Relaxed structures from a DFT study of the aqueous cleavage of the Si-N bond of Si(NH2)2F-NHSiH3 (a cluster model of silicon nitride) by H2O2 (keeping its O-O bond); 3 further explicit waters

They can include metastable forms and fragments. Learned potentials proposed many of the starting structures.

The reactants' complex (1 F, 16 H, 3 N, 5 O and 2 Si atoms, singlet), relaxed in B3LYP-D4 in a continuum of water:
27
pbc="F F F"
N 0.273 0.744 -1.987
Si -1.225 0.282 -1.289
N -1.177 -1.429 -1.113
F -2.474 0.713 -2.249
N -1.569 1.098 0.157
Si -2.896 2.132 0.581
O 0.002 -2.2 1.274
O 1.036 -3.123 0.876
O 3.242 -1.616 0.682
O 0.642 0.405 2.182
O 2.306 0.839 -0.036
H 1.287 0.685 1.498
H 0.639 0.156 -2.739
H 3.648 -1.501 1.555
H -0.398 -1.917 0.396
H -0.889 0.939 0.914
H -2.681 2.575 1.979
H -4.202 1.43 0.489
H -2.974 3.324 -0.302
H 0.353 1.722 -2.272
H 1.619 0.803 -0.756
H 2.9 1.57 -0.265
H 0.488 -0.54 1.971
H 2.964 -0.707 0.407
H -0.688 -1.954 -1.841
H 1.85 -2.544 0.824
H -2.075 -1.885 -0.937

The products' complex (1 F, 16 H, 3 N, 5 O and 2 Si atoms, singlet), relaxed in B3LYP-D4 in a continuum of water:
27
pbc="F F F"
N -2.387 -1.78 -0.196
Si -0.868 -1.317 0.958
N 0.158 -2.33 0.008
F 0.378 -0.847 2.006
N 2.688 1.312 -1.629
Si 2.289 2.346 -0.282
O -0.953 0.339 0.485
O -1.562 0.671 -0.779
O 0.481 -0.367 -2.145
O -1.856 -1.81 2.214
O -0.858 2.587 2.084
H 0.536 -1.103 -1.491
H -3.207 -1.201 0.008
H -0.898 1.781 1.522
H -0.219 -3.11 -0.528
H 3.485 0.688 -1.485
H 2.146 1.484 0.913
H 3.307 3.392 0.012
H 1.009 3.023 -0.596
H -2.669 -2.752 -0.036
H -2.205 -1.676 -1.197
H 1.282 0.196 -1.967
H -0.827 0.415 -1.414
H -1.454 -1.722 3.09
H 1.071 -2.573 0.386
H -1.685 2.573 2.588
H 2.817 1.781 -2.528

An intermediate (1 F, 16 H, 3 N, 5 O and 2 Si atoms, singlet), relaxed in B3LYP-D4 in a continuum of water:
27
pbc="F F F"
N 0.41 -0.668 -2.391
Si -0.769 -0.765 -0.817
N -2.186 -0.977 0.587
F -1.827 -1.592 -1.788
N -0.929 0.961 -0.795
Si -1.687 2.09 0.274
O 2.798 -1.349 -0.325
O 2.852 -0.01 -0.871
O 2.299 1.331 1.405
O 0.284 -1.597 0.054
O 0.674 -0.589 2.445
H 1.162 -1.232 2.981
H 0.629 -1.611 -2.728
H 1.698 0.677 1.852
H -2.327 -1.983 0.719
H -0.368 1.444 -1.496
H -3.171 1.98 0.249
H -1.296 3.452 -0.159
H -1.274 1.891 1.689
H 0.024 -0.156 -3.19
H 1.309 -0.233 -2.133
H 0.508 -1.045 1.559
H 1.783 -1.492 -0.193
H 1.758 2.125 1.275
H -3.108 -0.591 0.36
H 2.672 0.559 -0.07
H -1.919 -0.619 1.51

An intermediate (1 F, 16 H, 3 N, 5 O and 2 Si atoms, singlet), relaxed in B3LYP-D4 in a continuum of water:
27
pbc="F F F"
N -1.039 0.835 2.185
Si -0.308 0.559 0.367
N 0.246 0.319 -1.517
F -0.92 2.105 -0.071
N 1.26 1.294 0.8
Si 1.711 2.938 0.695
O -1.975 0.023 -0.139
O -2.298 -1.37 0.108
O -1.254 -2.477 -2.151
O 0.215 -1.038 0.791
O 1.266 -2.717 -1.064
H -0.348 -2.714 -1.833
H -0.332 0.642 2.899
H 1.213 -0.006 -1.583
H 0.2 1.207 -2.023
H 1.959 0.66 1.178
H 3.122 3.07 1.156
H 1.648 3.497 -0.687
H 0.893 3.857 1.54
H -1.341 1.804 2.321
H -1.849 0.243 2.389
H -1.633 -3.295 -2.505
H -2.023 -1.813 -0.739
H -0.564 -1.618 0.867
H -0.338 -0.349 -2.027
H 0.995 -2.104 -0.33
H 1.494 -3.552 -0.628

An intermediate (1 F, 16 H, 3 N, 5 O and 2 Si atoms, singlet), relaxed in B3LYP-D4 in a continuum of water:
27
pbc="F F F"
N 1.243 -1.205 1.081
Si 0.146 0.05 0.553
N -0.527 -1.202 -0.83
F 0.778 1.174 1.684
N -1.468 0.254 1.183
Si -1.844 0.992 2.714
O 2.384 -2.078 -1.907
O 3.207 -1.598 -0.82
O -2.605 2.206 -0.754
O 0.613 1.019 -0.747
O 1.743 0.237 -3.102
H -3.531 2.297 -0.484
H 1.691 -1.039 1.982
H 0.252 -1.595 -1.374
H -1.154 -0.743 -1.497
H -2.174 -0.415 0.875
H -3.288 0.745 2.962
H -1.078 0.423 3.853
H -1.619 2.457 2.69
H 0.905 -2.168 1.062
H 2.526 -1.416 -0.097
H -2.223 1.575 -0.104
H 2.22 -1.245 -2.434
H 1.022 1.855 -0.479
H -1.041 -2 -0.443
H 2.494 0.822 -3.286
H 1.328 0.598 -2.28

An intermediate (1 F, 16 H, 3 N, 5 O and 2 Si atoms, singlet), relaxed in B3LYP-D4 in a continuum of water:
27
pbc="F F F"
N -0.259 1.212 1.003
Si -0.731 -0.128 -0.041
N -0.878 0.298 -1.737
F -2.394 0.154 0.238
N -0.828 -1.75 0.552
Si -2.214 -2.514 1.24
O -0.727 3.027 -1.694
O 0.349 3.183 -0.738
O 2.394 1.581 -1.575
O 1.162 -0.441 -0.405
O 2.568 -1.169 1.732
H 2.393 1.492 -2.541
H 0.622 1.112 1.508
H -1.808 0.147 -2.128
H -0.773 2.019 -1.81
H 0.094 2.523 0.003
H -3.349 -2.658 0.29
H -1.798 -3.879 1.658
H -2.734 -1.808 2.44
H -0.978 1.504 1.665
H 0.004 -2.333 0.487
H 1.714 2.273 -1.374
H 3.026 -2.018 1.619
H 1.712 -0.726 0.38
H -0.189 -0.088 -2.381
H 1.662 0.302 -0.864
H 1.96 -1.315 2.474

An intermediate (1 F, 16 H, 3 N, 5 O and 2 Si atoms, singlet), relaxed in B3LYP-D4 in a continuum of water:
27
pbc="F F F"
N -0.446 1.18 0.965
Si -0.71 -0.23 -0.207
N -0.81 0.293 -1.851
F -2.394 -0.07 0.016
N -0.701 -1.805 0.477
Si -2.053 -2.657 1.145
O -0.609 3.155 -1.663
O 0.34 3.221 -0.545
O 2.3 1.798 -1.288
O 1.159 -0.305 -0.409
O 2.573 -1.186 1.639
H 1.532 2.458 -1.035
H 0.29 1.002 1.655
H -0.064 0.049 -2.499
H -0.705 2.178 -1.808
H -0.136 2.071 0.41
H -3.123 -2.933 0.151
H -1.535 -3.959 1.638
H -2.676 -1.942 2.288
H -1.296 1.419 1.485
H 0.18 -2.315 0.493
H 2.367 1.818 -2.254
H 2.862 -2.104 1.511
H 1.701 -0.644 0.364
H -1.716 0.206 -2.307
H 1.651 0.513 -0.804
H 2.021 -1.211 2.437

An intermediate (1 F, 16 H, 3 N, 5 O and 2 Si atoms, singlet), relaxed in B3LYP-D4 in a continuum of water:
27
pbc="F F F"
N -0.133 -0.107 -1.864
Si 1.349 0.13 -0.607
N 0.934 1.912 -0.555
F 2.662 0.407 0.452
N 0.569 -0.876 0.56
Si 1.372 -1.651 1.898
O -0.835 1.342 2.057
O -1.17 2.163 0.893
O -2.638 0.6 -0.529
O 2.337 -0.376 -1.847
O -2.241 -2.032 0.078
H -1.061 0.176 -1.5
H 0.017 0.409 -2.737
H 1.688 2.47 -0.143
H -0.444 0.537 1.65
H -0.314 -1.333 0.301
H 0.422 -2.661 2.431
H 1.695 -0.696 2.986
H 2.622 -2.347 1.505
H -0.215 -1.092 -2.134
H -2.545 -2.216 0.979
H -2.135 1.27 0.057
H -0.001 2.083 0.09
H 3.281 -0.388 -1.629
H 0.726 2.328 -1.469
H -3.445 1.038 -0.835
H -2.496 -1.092 -0.089

An intermediate (1 F, 16 H, 3 N, 5 O and 2 Si atoms, singlet), relaxed in B3LYP-D4 in a continuum of water:
27
pbc="F F F"
N 1.921 0.086 -1.48
Si 0.543 0.635 -0.214
N -0.568 -0.753 -0.989
F -0.092 1.685 -1.409
N -0.987 1.113 0.958
Si -2.288 2.189 0.34
O 1.16 -0.449 1.004
O 0.691 -1.839 1.024
O 2.36 -2.757 -0.754
O 1.521 1.867 0.466
O -1.615 -1.488 2.175
H 2.785 0.598 -1.281
H 2.152 -0.921 -1.4
H -1.576 -0.588 -0.947
H -0.346 -1.589 -0.409
H -0.528 1.57 1.755
H -1.702 3.503 0.02
H -2.9 1.534 -0.834
H -3.295 2.332 1.416
H 1.689 0.278 -2.46
H -1.503 -1.425 3.135
H 1.882 -3.383 -1.317
H -1.382 0.245 1.375
H 1.428 2.718 0.017
H -0.356 -0.96 -1.968
H 1.7 -2.496 -0.03
H -0.695 -1.705 1.806

An intermediate (1 F, 16 H, 3 N, 5 O and 2 Si atoms, singlet), relaxed in B3LYP-D4 in a continuum of water:
27
pbc="F F F"
N 0.027 -1.428 0.045
Si 0.846 0.146 -0.256
N 2.576 -0.635 -0.769
F 1.559 1.687 -0.623
N -0.816 1.178 0.118
Si -2.074 1.167 -1.173
O 0.288 0.024 -1.968
O 1.01 0.797 -2.955
O -2.313 -1.365 1.444
O 1.346 0.26 1.397
O -0.546 -0.254 3.368
H -1.48 -1.438 0.869
H -0.098 -1.995 -0.794
H 2.626 -0.841 -1.772
H 2.752 -1.514 -0.276
H -0.536 2.148 0.307
H -2.421 -0.214 -1.545
H -3.27 1.812 -0.572
H -1.609 1.997 -2.298
H 0.54 -2.003 0.714
H -1.211 0.848 1.006
H -2.606 -2.277 1.588
H 1.306 1.577 -2.442
H 1.821 1.076 1.606
H 3.363 -0.014 -0.556
H -1.248 -0.672 2.825
H 0.164 -0.066 2.709

An intermediate (1 F, 16 H, 3 N, 5 O and 2 Si atoms, singlet), relaxed in B3LYP-D4 in a continuum of water:
27
pbc="F F F"
N 0.226 2.495 0.268
Si -0.351 0.667 -0.129
N -0.625 -1.263 -0.37
F 1.083 0.495 -1.033
N -1.313 1.123 -1.53
Si -0.806 1.291 -3.158
O 0.898 0.191 1.353
O 0.271 -0.176 2.624
O 2.428 -1.93 0.997
O -1.577 0.745 1.035
O 0.209 -2.767 2.336
H 1.741 -2.485 1.441
H 0.715 2.578 1.164
H -0.417 -1.846 0.449
H -1.607 -1.43 -0.604
H -2.298 1.306 -1.348
H 0.254 2.322 -3.345
H -0.263 0.033 -3.744
H -1.98 1.698 -3.976
H -0.585 3.118 0.31
H 0.854 2.869 -0.45
H 2.454 -2.235 0.077
H 1.541 -0.558 1.146
H -1.208 0.412 1.89
H -0.07 -1.635 -1.146
H 0.243 -3.241 3.18
H 0.184 -1.777 2.565

A reactant or product on its own (1 F, 5 H, 2 N, 2 O and 1 Si atoms, singlet), relaxed in B3LYP-D4 in a continuum of water:
11
pbc="F F F"
N 1.583 0.912 0.086
Si 0.076 0.211 0.304
N -1.075 0.788 -0.776
F -0.597 0.416 1.764
O 0.457 -1.432 0.264
O -0.699 -2.217 0.656
H 1.694 1.853 -0.283
H 2.443 0.537 0.478
H -0.916 0.793 -1.781
H -2.064 0.831 -0.542
H -0.902 -2.692 -0.171
